Relaxed point defects in ZnMg2N2 (I4/mmm)

Each is one defect in a periodic cell, named by the atoms that it adds and removes. Nearby atoms may have rearranged, and its site needn't be the most stable one. Unless it was free, the lattice is the bulk crystal's, which may come from another functional.

One interstitial He atom (HeMg20N20Zn10), relaxed in r2SCAN with the lattice free:
51
Lattice="-7.8506 3.9253 0 -11.7758 -3.9253 0 -15.7011 7.8506 10.3375" pbc="T T T"
N -19.622 0.002 1.808
N -15.699 -0.003 1.808
N -11.776 -0.007 1.808
N -7.844 -0.005 1.808
N -11.779 3.925 1.808
Mg -17.662 0 2.581
Mg -13.737 -0.006 2.581
Mg -9.81 -0.005 2.578
Mg -19.625 1.96 2.588
Mg -15.696 1.96 2.581
Mg -11.777 1.959 2.578
Mg -7.846 1.962 2.578
Mg -3.926 1.96 2.581
Mg -13.737 3.923 2.588
Mg -9.813 3.926 2.578
N -9.811 1.96 3.349
N -21.59 1.958 3.353
N -17.659 1.962 3.353
N -13.735 1.957 3.353
N -13.739 5.888 3.353
Zn -21.592 1.957 5.164
Zn -17.657 1.963 5.164
Zn -21.584 5.88 5.164
Zn -17.662 5.885 5.164
Zn -13.74 5.89 5.164
N -21.59 1.958 6.975
N -25.509 5.887 6.975
N -21.585 5.882 6.975
N -17.662 5.885 6.979
N -13.739 5.888 6.975
Mg -25.512 3.926 7.747
Mg -21.587 3.92 7.747
Mg -27.475 5.885 7.741
Mg -23.547 5.885 7.747
Mg -11.777 5.886 7.747
Mg -21.587 7.848 7.741
Mg -19.627 5.884 7.75
Mg -15.696 5.887 7.75
Mg -25.511 7.845 7.75
Mg -17.663 7.851 7.75
N -27.473 3.927 8.521
N -23.55 3.923 8.52
N -27.477 7.843 8.521
N -23.545 7.846 8.521
N -19.629 7.85 8.521
Zn -27.444 3.958 10.333
Zn -31.4 7.848 10.333
Zn -27.506 7.813 10.333
Zn -23.515 7.817 10.333
Zn -19.659 7.879 10.333
He -25.512 9.811 10.334
